Relaxed surfaces of Rh2Ni17O20 (P1)

Miller indices refer to the conventional cell with roughly a = 5.1 Å, b = 5.1 Å, c = 14.2 Å, alpha = 93.5°, beta = 93.5°, gamma = 80.4°. A slab's termination, or an adsorbate's site, needn't be the most stable one. Unless it was free, the lattice is the bulk crystal's, which may come from another functional.

A (11-6) slab with H2O added as an adsorbate (2 H, 68 Ni, 81 O and 8 Rh atoms, net moment 6 μB), relaxed in r2SCAN+U with the first 39 atoms held:
159
Lattice="6.6281 0 0 0.0996 26.5089 0 0 0 20.9123" pbc="T T F"
O 6.625 6.644 5.826
O 6.609 0.002 6.14
Ni 1.995 0.716 6.104
O 3.979 1.118 6.12
Rh 5.871 1.983 6.068
O 1.143 2.554 6.101
Ni 0.786 4.614 6.126
Rh 4.717 5.943 6.089
Ni 1.952 7.294 6.147
O 4.061 7.951 6.12
Ni 6.012 8.562 6.13
O 1.366 9.293 6.107
Ni 3.392 9.955 6.054
O 5.355 10.631 6.087
Ni 0.697 11.285 6.091
O 2.701 11.948 6.085
Ni 4.687 12.597 6.091
O 6.676 13.264 6.074
Ni 2.045 13.921 6.101
O 4.037 14.583 6.083
Ni 6.02 15.253 6.099
O 1.387 15.908 6.073
Ni 3.373 16.574 6.098
O 5.363 17.232 6.088
Ni 0.724 17.897 6.104
O 2.717 18.552 6.089
Ni 4.704 19.22 6.108
O 6.697 19.871 6.093
Ni 2.056 20.542 6.11
O 4.046 21.194 6.094
Ni 6.035 21.861 6.112
O 1.398 22.509 6.096
Ni 3.381 23.184 6.12
O 5.395 23.823 6.098
Ni 0.75 24.502 6.117
O 2.697 25.131 6.103
Ni 4.701 25.774 6.125
O 5.541 4.053 6.151
O 2.658 5.457 6.156
O 3.336 9.939 8.038
Ni 3.937 1.319 8.123
O 5.933 1.959 8.108
Ni 1.376 2.614 8.133
O 4.524 5.925 8.063
Ni 0.073 13.274 8.136
Ni 4.042 14.591 8.148
Ni 1.397 15.906 8.138
O 1.978 0.632 8.181
Ni 5.325 3.997 8.154
O 0.731 4.499 8.206
Rh 2.625 5.29 8.168
O 2.171 7.358 8.186
Ni 4.062 7.983 8.2
O 6.013 8.764 8.202
Rh 1.385 9.272 8.179
Ni 5.318 10.631 8.189
O 0.744 11.236 8.156
Ni 2.713 11.907 8.18
O 4.692 12.6 8.169
O 2.066 13.919 8.156
O 6.032 15.252 8.156
O 3.39 16.567 8.169
Ni 5.378 17.228 8.159
O 0.739 17.891 8.167
Ni 2.727 18.551 8.156
O 4.717 19.211 8.17
Ni 0.079 19.871 8.161
O 2.068 20.53 8.173
Ni 4.057 21.196 8.162
O 6.049 21.848 8.177
Ni 1.407 22.517 8.165
O 3.398 23.172 8.179
Ni 5.387 23.836 8.17
O 0.746 24.494 8.179
Ni 2.736 25.166 8.163
O 4.727 25.81 8.2
Ni 6.716 26.477 8.177
O 3.329 3.358 8.299
O 6.658 13.234 10.133
Ni 0.661 4.622 10.248
O 1.414 15.921 10.193
Ni 1.986 0.644 10.27
O 3.987 1.302 10.26
Ni 5.96 1.967 10.286
O 1.304 2.613 10.282
Ni 3.317 3.278 10.297
O 5.324 3.952 10.273
O 2.651 5.28 10.291
Ni 4.697 5.909 10.301
Ni 2.001 7.277 10.264
O 4.031 7.786 10.304
Rh 5.937 8.582 10.276
O 1.234 9.205 10.252
O 5.497 10.655 10.32
Ni 0.782 11.278 10.335
O 2.685 12.086 10.32
Rh 4.691 12.571 10.289
Ni 2.015 13.954 10.279
O 4.095 14.562 10.27
Ni 6.073 15.226 10.279
Ni 3.386 16.579 10.266
O 5.372 17.238 10.261
Ni 0.749 17.881 10.265
O 2.734 18.553 10.259
Ni 4.723 19.221 10.259
O 0.086 19.866 10.273
Ni 2.072 20.538 10.265
O 4.06 21.197 10.263
Ni 6.051 21.86 10.268
O 1.41 22.517 10.264
Ni 3.401 23.185 10.268
O 5.391 23.837 10.268
Ni 0.752 24.505 10.271
O 2.736 25.163 10.266
Ni 4.729 25.828 10.269
O 6.718 26.497 10.265
O 6.627 6.655 10.405
O 1.994 0.629 12.345
Ni 3.983 1.287 12.323
O 5.97 1.95 12.347
Ni 1.339 2.611 12.326
Ni 5.324 3.922 12.337
Ni 2.67 5.242 12.348
Ni 4.003 7.857 12.321
O 5.953 8.564 12.334
Ni 1.373 9.179 12.311
O 4.572 12.554 12.297
O 2.25 13.991 12.298
Ni 4.197 14.575 12.341
O 6.047 15.436 12.331
O 3.372 16.575 12.332
Ni 5.385 17.296 12.315
Ni 2.746 18.57 12.315
O 4.736 19.234 12.344
Ni 0.093 19.903 12.323
O 2.073 20.534 12.341
Ni 4.069 21.21 12.318
O 6.061 21.859 12.342
Ni 1.423 22.527 12.318
O 3.409 23.177 12.343
Ni 5.401 23.845 12.32
O 0.76 24.5 12.342
Ni 2.753 25.163 12.32
O 4.741 25.819 12.345
Ni 0.106 26.48 12.321
O 3.327 3.271 12.369
O 0.686 4.595 12.353
O 4.651 5.891 12.385
Ni 0.032 6.549 12.385
O 2.032 7.254 12.37
Ni 5.441 10.685 12.355
O 0.779 11.032 12.376
O 0.791 17.866 12.353
Rh 2.623 11.979 12.476
Rh 1.384 15.806 12.513
O 3.398 9.944 12.72
H 3.3 10.138 13.682
O 2.737 11.781 14.429
H 1.828 11.812 14.753

A (11-6) slab (68 Ni, 80 O and 8 Rh atoms, net moment 6 μB), relaxed in r2SCAN+U with the first 39 atoms held:
156
Lattice="6.6281 0 0 0.0996 26.5089 0 0 0 20.9123" pbc="T T F"
O 6.625 6.644 5.826
O 6.609 0.002 6.14
Ni 1.995 0.716 6.104
O 3.979 1.118 6.12
Rh 5.871 1.983 6.068
O 1.143 2.554 6.101
Ni 0.786 4.614 6.126
Rh 4.717 5.943 6.089
Ni 1.952 7.294 6.147
O 4.061 7.951 6.12
Ni 6.012 8.562 6.13
O 1.366 9.293 6.107
Ni 3.392 9.955 6.054
O 5.355 10.631 6.087
Ni 0.697 11.285 6.091
O 2.701 11.948 6.085
Ni 4.687 12.597 6.091
O 6.676 13.264 6.074
Ni 2.045 13.921 6.101
O 4.037 14.583 6.083
Ni 6.02 15.253 6.099
O 1.387 15.908 6.073
Ni 3.373 16.574 6.098
O 5.363 17.232 6.088
Ni 0.724 17.897 6.104
O 2.717 18.552 6.089
Ni 4.704 19.22 6.108
O 6.697 19.871 6.093
Ni 2.056 20.542 6.11
O 4.046 21.194 6.094
Ni 6.035 21.861 6.112
O 1.398 22.509 6.096
Ni 3.381 23.184 6.12
O 5.395 23.823 6.098
Ni 0.75 24.502 6.117
O 2.697 25.131 6.103
Ni 4.701 25.774 6.125
O 5.541 4.053 6.151
O 2.658 5.457 6.156
O 3.336 9.955 8.04
Ni 3.936 1.322 8.123
O 5.932 1.96 8.104
Ni 1.376 2.617 8.134
O 4.524 5.926 8.06
Ni 2.726 11.903 8.144
Ni 0.072 13.27 8.139
Ni 1.395 15.9 8.141
O 1.978 0.634 8.181
Ni 5.326 4 8.157
O 0.732 4.501 8.205
Rh 2.625 5.291 8.168
O 2.169 7.361 8.18
Ni 4.063 7.979 8.201
O 6.019 8.763 8.191
Rh 1.387 9.271 8.181
Ni 5.324 10.625 8.191
O 0.765 11.246 8.16
O 4.685 12.598 8.173
O 2.072 13.895 8.178
Ni 4.04 14.589 8.156
O 6.03 15.247 8.158
O 3.387 16.56 8.17
Ni 5.375 17.227 8.159
O 0.737 17.886 8.166
Ni 2.725 18.551 8.156
O 4.715 19.209 8.169
Ni 0.077 19.872 8.16
O 2.066 20.529 8.172
Ni 4.056 21.198 8.161
O 6.047 21.848 8.176
Ni 1.406 22.519 8.164
O 3.397 23.172 8.178
Ni 5.386 23.839 8.17
O 0.745 24.495 8.179
Ni 2.735 25.169 8.163
O 4.727 25.811 8.2
Ni 6.715 26.481 8.177
O 3.329 3.361 8.3
O 6.644 13.23 10.134
O 1.233 9.207 10.241
O 1.406 15.915 10.19
Ni 1.985 0.651 10.27
O 3.987 1.306 10.259
Ni 5.959 1.974 10.289
O 1.303 2.616 10.281
Ni 3.317 3.284 10.299
O 5.325 3.955 10.272
Ni 0.66 4.628 10.252
O 2.649 5.279 10.285
Ni 4.696 5.913 10.311
Ni 2 7.276 10.264
O 4.034 7.782 10.279
Rh 5.939 8.578 10.272
O 5.494 10.659 10.294
Ni 0.766 11.263 10.343
Rh 4.69 12.565 10.303
Ni 2.003 13.953 10.324
O 4.081 14.558 10.288
Ni 6.062 15.227 10.286
Ni 3.379 16.581 10.268
O 5.365 17.235 10.261
Ni 0.743 17.887 10.264
O 2.729 18.554 10.256
Ni 4.719 19.225 10.258
O 0.082 19.869 10.269
Ni 2.069 20.544 10.263
O 4.057 21.199 10.261
Ni 6.049 21.865 10.266
O 1.408 22.52 10.262
Ni 3.399 23.19 10.267
O 5.39 23.84 10.267
Ni 0.75 24.512 10.27
O 2.735 25.166 10.265
Ni 4.728 25.835 10.269
O 6.717 26.501 10.264
O 6.629 6.658 10.4
O 2.692 12.081 10.465
O 1.993 0.636 12.344
Ni 3.983 1.3 12.323
O 5.97 1.958 12.347
Ni 1.339 2.626 12.326
Ni 5.322 3.942 12.339
Ni 3.972 7.951 12.298
O 5.942 8.562 12.318
Ni 1.459 9.193 12.314
O 4.578 12.54 12.317
O 2.221 14.018 12.343
O 6.044 15.438 12.338
O 3.358 16.591 12.335
Ni 5.379 17.301 12.313
O 0.779 17.888 12.344
Ni 2.739 18.585 12.312
O 4.73 19.238 12.341
Ni 0.088 19.912 12.32
O 2.071 20.543 12.339
Ni 4.067 21.22 12.315
O 6.058 21.865 12.34
Ni 1.421 22.536 12.316
O 3.407 23.184 12.341
Ni 5.399 23.855 12.319
O 0.758 24.506 12.341
Ni 2.752 25.173 12.319
O 4.74 25.825 12.345
Ni 0.105 26.492 12.321
O 3.327 3.279 12.369
O 0.686 4.605 12.351
Ni 2.677 5.266 12.35
O 4.649 5.907 12.382
Ni 6.65 6.571 12.386
O 2.033 7.249 12.356
Ni 5.372 10.602 12.358
O 0.778 11.008 12.363
Rh 2.647 11.869 12.441
Ni 4.177 14.558 12.35
Rh 1.381 15.822 12.508
O 3.392 9.993 12.628

A (11-6) slab with NH3 added as an adsorbate (3 H, 1 N, 68 Ni, 80 O and 8 Rh atoms, net moment 6 μB), relaxed in r2SCAN+U with the first 39 atoms held:
160
Lattice="6.6281 0 0 0.0996 26.5089 0 0 0 20.9123" pbc="T T F"
O 6.625 6.644 5.826
O 6.609 0.002 6.14
Ni 1.995 0.716 6.104
O 3.979 1.118 6.12
Rh 5.871 1.983 6.068
O 1.143 2.554 6.101
Ni 0.786 4.614 6.126
Rh 4.717 5.943 6.089
Ni 1.952 7.294 6.147
O 4.061 7.951 6.12
Ni 6.012 8.562 6.13
O 1.366 9.293 6.107
Ni 3.392 9.955 6.054
O 5.355 10.631 6.087
Ni 0.697 11.285 6.091
O 2.701 11.948 6.085
Ni 4.687 12.597 6.091
O 6.676 13.264 6.074
Ni 2.045 13.921 6.101
O 4.037 14.583 6.083
Ni 6.02 15.253 6.099
O 1.387 15.908 6.073
Ni 3.373 16.574 6.098
O 5.363 17.232 6.088
Ni 0.724 17.897 6.104
O 2.717 18.552 6.089
Ni 4.704 19.22 6.108
O 6.697 19.871 6.093
Ni 2.056 20.542 6.11
O 4.046 21.194 6.094
Ni 6.035 21.861 6.112
O 1.398 22.509 6.096
Ni 3.381 23.184 6.12
O 5.395 23.823 6.098
Ni 0.75 24.502 6.117
O 2.697 25.131 6.103
Ni 4.701 25.774 6.125
O 5.541 4.053 6.151
O 2.658 5.457 6.156
O 3.337 9.942 8.038
Ni 3.936 1.322 8.124
O 5.932 1.96 8.104
Ni 1.376 2.617 8.134
O 4.525 5.923 8.06
Ni 0.074 13.271 8.141
Ni 1.397 15.9 8.141
O 1.978 0.634 8.181
Ni 5.326 3.999 8.157
O 0.733 4.502 8.203
Rh 2.626 5.29 8.167
O 2.168 7.356 8.179
Ni 4.061 7.982 8.199
O 6.017 8.762 8.189
Rh 1.386 9.273 8.179
Ni 5.321 10.628 8.189
O 0.753 11.24 8.157
Ni 2.718 11.901 8.182
O 4.69 12.601 8.179
O 2.069 13.91 8.169
Ni 4.041 14.587 8.152
O 6.031 15.251 8.159
O 3.389 16.565 8.17
Ni 5.377 17.227 8.158
O 0.738 17.889 8.167
Ni 2.726 18.551 8.155
O 4.716 19.211 8.17
Ni 0.078 19.873 8.16
O 2.067 20.531 8.173
Ni 4.056 21.198 8.161
O 6.048 21.85 8.176
Ni 1.407 22.519 8.164
O 3.397 23.173 8.179
Ni 5.387 23.839 8.17
O 0.746 24.496 8.179
Ni 2.736 25.169 8.163
O 4.727 25.812 8.2
Ni 6.716 26.48 8.177
O 3.329 3.359 8.299
O 6.658 13.239 10.139
O 1.229 9.206 10.24
O 1.411 15.919 10.194
Ni 1.985 0.651 10.271
O 3.986 1.305 10.26
Ni 5.959 1.974 10.289
O 1.303 2.616 10.28
Ni 3.316 3.284 10.299
O 5.324 3.953 10.271
Ni 0.659 4.629 10.25
O 2.648 5.277 10.283
Ni 4.695 5.912 10.309
Ni 1.998 7.277 10.259
O 4.032 7.778 10.276
Rh 5.938 8.577 10.267
O 5.501 10.66 10.293
Ni 0.773 11.271 10.348
Rh 4.697 12.567 10.302
Ni 2.01 13.94 10.307
O 4.089 14.562 10.28
Ni 6.071 15.226 10.283
Ni 3.382 16.581 10.264
O 5.369 17.239 10.262
Ni 0.746 17.887 10.262
O 2.732 18.557 10.257
Ni 4.721 19.225 10.257
O 0.084 19.871 10.27
Ni 2.07 20.544 10.262
O 4.059 21.201 10.262
Ni 6.05 21.866 10.266
O 1.409 22.522 10.263
Ni 3.4 23.191 10.267
O 5.391 23.841 10.268
Ni 0.751 24.512 10.27
O 2.735 25.167 10.266
Ni 4.728 25.835 10.269
O 6.717 26.501 10.265
O 6.627 6.655 10.396
O 2.696 12.066 10.373
O 1.993 0.636 12.346
Ni 3.982 1.301 12.323
O 5.97 1.958 12.348
Ni 1.339 2.627 12.325
Ni 5.321 3.943 12.338
Ni 2.675 5.268 12.346
Ni 3.968 7.954 12.291
O 5.942 8.559 12.316
Ni 1.462 9.203 12.295
Ni 5.349 10.594 12.335
O 4.566 12.548 12.322
O 2.229 14.015 12.333
Ni 4.182 14.572 12.328
O 6.045 15.442 12.345
O 3.365 16.592 12.335
Ni 5.382 17.304 12.311
O 0.782 17.89 12.348
Ni 2.742 18.586 12.31
O 4.732 19.241 12.343
Ni 0.09 19.914 12.319
O 2.072 20.545 12.341
Ni 4.068 21.22 12.315
O 6.059 21.867 12.343
Ni 1.422 22.537 12.316
O 3.408 23.185 12.343
Ni 5.4 23.855 12.319
O 0.759 24.507 12.343
Ni 2.753 25.173 12.319
O 4.741 25.826 12.347
Ni 0.106 26.492 12.321
O 3.327 3.279 12.37
O 0.686 4.605 12.352
O 4.648 5.906 12.382
Ni 6.648 6.574 12.38
O 2.028 7.249 12.353
O 0.757 11.016 12.387
Rh 2.631 11.909 12.468
Rh 1.385 15.83 12.506
O 3.392 9.968 12.636
N 2.492 11.78 14.498
H 2.964 10.906 14.727
H 1.499 11.69 14.7
H 2.883 12.548 15.031

A (11-6) slab with NH3 added as an adsorbate (3 H, 1 N, 68 Ni, 80 O and 8 Rh atoms, net moment 6 μB), relaxed in r2SCAN+U with the first 39 atoms held:
160
Lattice="6.6281 0 0 0.0996 26.5089 0 0 0 20.9123" pbc="T T F"
O 6.625 6.644 5.826
O 6.609 0.002 6.14
Ni 1.995 0.716 6.104
O 3.979 1.118 6.12
Rh 5.871 1.983 6.068
O 1.143 2.554 6.101
Ni 0.786 4.614 6.126
Rh 4.717 5.943 6.089
Ni 1.952 7.294 6.147
O 4.061 7.951 6.12
Ni 6.012 8.562 6.13
O 1.366 9.293 6.107
Ni 3.392 9.955 6.054
O 5.355 10.631 6.087
Ni 0.697 11.285 6.091
O 2.701 11.948 6.085
Ni 4.687 12.597 6.091
O 6.676 13.264 6.074
Ni 2.045 13.921 6.101
O 4.037 14.583 6.083
Ni 6.02 15.253 6.099
O 1.387 15.908 6.073
Ni 3.373 16.574 6.098
O 5.363 17.232 6.088
Ni 0.724 17.897 6.104
O 2.717 18.552 6.089
Ni 4.704 19.22 6.108
O 6.697 19.871 6.093
Ni 2.056 20.542 6.11
O 4.046 21.194 6.094
Ni 6.035 21.861 6.112
O 1.398 22.509 6.096
Ni 3.381 23.184 6.12
O 5.395 23.823 6.098
Ni 0.75 24.502 6.117
O 2.697 25.131 6.103
Ni 4.701 25.774 6.125
O 5.541 4.053 6.151
O 2.658 5.457 6.156
O 3.336 9.955 8.04
Ni 3.936 1.323 8.123
O 5.932 1.959 8.108
Ni 1.375 2.616 8.133
O 4.522 5.925 8.061
Ni 2.728 11.903 8.144
Ni 0.072 13.271 8.142
Ni 1.395 15.899 8.143
O 1.978 0.633 8.181
Ni 5.325 4 8.155
O 0.73 4.499 8.206
Rh 2.624 5.289 8.168
O 2.168 7.361 8.181
Ni 4.062 7.977 8.2
O 6.019 8.762 8.191
Rh 1.387 9.271 8.18
Ni 5.324 10.626 8.189
O 0.766 11.246 8.161
O 4.685 12.603 8.175
O 2.072 13.895 8.182
Ni 4.04 14.59 8.164
O 6.031 15.247 8.161
O 3.386 16.559 8.173
Ni 5.375 17.226 8.159
O 0.737 17.886 8.165
Ni 2.726 18.55 8.156
O 4.716 19.21 8.168
Ni 0.078 19.873 8.159
O 2.067 20.53 8.171
Ni 4.056 21.198 8.16
O 6.048 21.849 8.175
Ni 1.407 22.52 8.164
O 3.397 23.172 8.178
Ni 5.387 23.84 8.17
O 0.745 24.495 8.179
Ni 2.735 25.17 8.163
O 4.727 25.811 8.2
Ni 6.715 26.481 8.177
O 3.329 3.358 8.3
O 6.642 13.223 10.138
O 1.231 9.204 10.243
O 1.407 15.917 10.193
Ni 1.985 0.65 10.27
O 3.985 1.304 10.26
Ni 5.958 1.972 10.287
O 1.302 2.614 10.282
Ni 3.315 3.282 10.299
O 5.323 3.952 10.273
Ni 0.658 4.624 10.25
O 2.647 5.276 10.287
Ni 4.694 5.908 10.308
Ni 1.998 7.271 10.262
O 4.032 7.777 10.279
Rh 5.938 8.572 10.269
O 5.493 10.652 10.287
Ni 0.763 11.261 10.343
Rh 4.689 12.562 10.306
Ni 2.006 13.954 10.329
O 4.081 14.557 10.317
Ni 6.057 15.224 10.294
Ni 3.383 16.579 10.277
O 5.366 17.24 10.255
Ni 0.744 17.889 10.26
O 2.73 18.558 10.252
Ni 4.72 19.227 10.255
O 0.083 19.873 10.266
Ni 2.07 20.546 10.26
O 4.058 21.202 10.26
Ni 6.05 21.867 10.265
O 1.409 22.522 10.262
Ni 3.4 23.192 10.266
O 5.39 23.841 10.267
Ni 0.75 24.512 10.27
O 2.735 25.166 10.266
Ni 4.727 25.835 10.268
O 6.716 26.5 10.265
O 6.627 6.651 10.399
O 2.691 12.08 10.464
O 1.992 0.634 12.347
Ni 3.982 1.298 12.324
O 5.969 1.955 12.348
Ni 1.337 2.623 12.326
Ni 5.32 3.937 12.339
Ni 2.674 5.259 12.349
Ni 3.968 7.936 12.296
O 5.939 8.552 12.318
Ni 1.446 9.18 12.315
Ni 5.365 10.581 12.345
O 4.581 12.494 12.314
O 2.183 14.01 12.343
O 6.077 15.459 12.327
O 3.359 16.629 12.342
Ni 5.383 17.308 12.299
O 0.779 17.898 12.34
Ni 2.739 18.597 12.307
O 4.734 19.246 12.341
Ni 0.09 19.917 12.316
O 2.072 20.551 12.34
Ni 4.069 21.224 12.313
O 6.058 21.869 12.342
Ni 1.421 22.54 12.315
O 3.408 23.186 12.343
Ni 5.4 23.856 12.318
O 0.758 24.507 12.343
Ni 2.752 25.174 12.319
O 4.74 25.825 12.347
Ni 0.105 26.491 12.321
O 3.326 3.275 12.371
O 0.683 4.599 12.354
O 4.646 5.902 12.383
Ni 6.647 6.561 12.383
O 2.029 7.241 12.357
O 0.771 11 12.373
Rh 2.645 11.844 12.431
Ni 4.177 14.546 12.448
Rh 1.397 15.828 12.497
O 3.379 9.976 12.639
N 4.245 14.419 14.489
H 4.957 13.727 14.696
H 3.347 14.079 14.818
H 4.472 15.274 14.982

A (11-6) slab with NH3 added as an adsorbate (3 H, 1 N, 68 Ni, 80 O and 8 Rh atoms, net moment 6 μB), relaxed in r2SCAN+U with the first 39 atoms held:
160
Lattice="6.6281 0 0 0.0996 26.5089 0 0 0 20.9123" pbc="T T F"
O 3.388 10.003 5.826
Rh 1.378 15.811 5.905
O 3.331 3.289 6.05
Ni 0.024 6.574 6.036
Rh 2.647 11.866 6.042
O 2 0.64 6.069
Ni 3.989 1.306 6.09
O 5.976 1.965 6.071
Ni 1.343 2.634 6.09
Ni 5.326 3.95 6.084
O 0.692 4.615 6.077
Ni 2.68 5.272 6.091
O 4.651 5.916 6.061
O 2.039 7.259 6.069
Ni 3.981 7.946 6.12
O 5.948 8.574 6.099
Ni 1.451 9.196 6.118
Ni 5.376 10.61 6.079
O 0.775 11.013 6.084
O 4.572 12.539 6.129
O 2.229 14.002 6.098
Ni 4.172 14.558 6.086
O 6.041 15.429 6.077
O 3.363 16.579 6.106
Ni 5.383 17.295 6.106
O 0.781 17.888 6.073
Ni 2.741 18.577 6.108
O 4.733 19.23 6.086
Ni 0.09 19.91 6.103
O 2.074 20.539 6.081
Ni 4.072 21.216 6.103
O 6.062 21.863 6.081
Ni 1.426 22.536 6.1
O 3.414 23.182 6.079
Ni 5.405 23.857 6.097
O 0.765 24.506 6.077
Ni 2.759 25.175 6.096
O 4.747 25.828 6.072
Ni 0.111 26.496 6.087
O 6.635 6.664 8.023
O 2.701 12.089 8.014
Ni 5.963 1.976 8.139
O 1.309 2.621 8.142
Ni 3.32 3.285 8.129
Ni 4.702 5.916 8.123
O 5.495 10.662 8.144
Ni 0.766 11.265 8.1
Rh 4.7 12.571 8.14
Ni 2.008 13.959 8.114
O 4.089 14.561 8.147
Ni 6.067 15.228 8.134
Ni 0.755 24.518 8.148
Ni 1.988 0.655 8.159
O 3.987 1.31 8.16
O 5.327 3.962 8.156
Ni 0.665 4.628 8.176
O 2.656 5.284 8.152
Ni 2.007 7.281 8.164
O 4.04 7.783 8.152
Rh 5.943 8.581 8.153
O 1.237 9.209 8.187
O 1.408 15.917 8.224
Ni 3.383 16.582 8.157
O 5.372 17.234 8.158
Ni 0.746 17.887 8.152
O 2.732 18.554 8.163
Ni 4.723 19.224 8.161
O 0.086 19.868 8.15
Ni 2.073 20.545 8.153
O 4.061 21.199 8.156
Ni 6.053 21.868 8.151
O 1.412 22.521 8.154
Ni 3.403 23.195 8.15
O 5.394 23.843 8.15
O 2.739 25.17 8.155
Ni 4.732 25.841 8.151
O 6.722 26.503 8.155
O 6.653 13.234 8.295
O 3.333 3.367 10.134
O 0.742 4.508 10.218
Ni 4.072 7.979 10.238
O 6.025 8.765 10.238
Rh 1.394 9.277 10.244
Ni 5.33 10.628 10.24
O 2.079 13.902 10.249
O 3.392 16.563 10.247
O 0.741 17.886 10.249
O 4.719 19.207 10.247
O 2.069 20.527 10.242
O 6.05 21.846 10.237
Ni 1.409 22.52 10.249
O 3.4 23.169 10.236
Ni 5.387 23.84 10.244
O 0.746 24.497 10.24
O 4.727 25.814 10.219
O 1.976 0.641 10.271
Ni 3.932 1.326 10.314
O 5.934 1.968 10.3
Ni 1.377 2.616 10.308
Ni 5.328 4.006 10.277
Rh 2.635 5.297 10.268
O 2.177 7.367 10.251
O 0.772 11.252 10.268
Ni 2.734 11.908 10.288
O 4.694 12.604 10.265
Ni 0.08 13.276 10.288
Ni 4.048 14.593 10.27
O 6.037 15.251 10.262
Ni 1.4 15.904 10.275
Ni 5.381 17.228 10.257
Ni 2.728 18.552 10.259
Ni 0.081 19.872 10.254
Ni 4.058 21.197 10.253
Ni 2.734 25.177 10.267
Ni 6.721 26.49 10.258
O 4.533 5.934 10.414
O 3.343 9.959 10.384
O 4.005 1.123 12.312
O 1.136 2.602 12.341
O 5.537 4.068 12.28
Ni 0.777 4.644 12.29
O 2.649 5.473 12.275
Ni 1.949 7.312 12.278
O 4.058 7.973 12.331
Ni 6.019 8.576 12.301
O 1.378 9.312 12.312
O 5.367 10.643 12.342
Ni 0.705 11.297 12.331
Ni 4.699 12.609 12.343
O 0.059 13.272 12.349
Ni 2.052 13.932 12.317
O 4.044 14.589 12.34
Ni 6.027 15.259 12.318
O 1.395 15.909 12.34
Ni 3.38 16.577 12.311
O 5.37 17.232 12.332
Ni 0.728 17.896 12.308
O 2.721 18.547 12.328
Ni 4.708 19.216 12.305
O 6.7 19.865 12.325
Ni 2.057 20.534 12.301
O 4.049 21.182 12.324
Ni 6.038 21.851 12.297
O 1.395 22.496 12.319
Ni 3.383 23.164 12.294
O 5.399 23.809 12.319
Ni 0.748 24.488 12.291
O 2.707 25.089 12.328
Ni 4.703 25.763 12.281
O 6.674 26.498 12.308
Ni 1.987 0.709 12.443
Rh 5.875 1.992 12.371
Rh 4.71 5.96 12.394
Ni 3.4 9.969 12.367
O 2.709 11.959 12.359
O 6.625 6.663 12.626
N 2.129 0.844 14.5
H 2.945 1.442 14.591
H 1.342 1.31 14.933
H 2.406 26.482 14.986
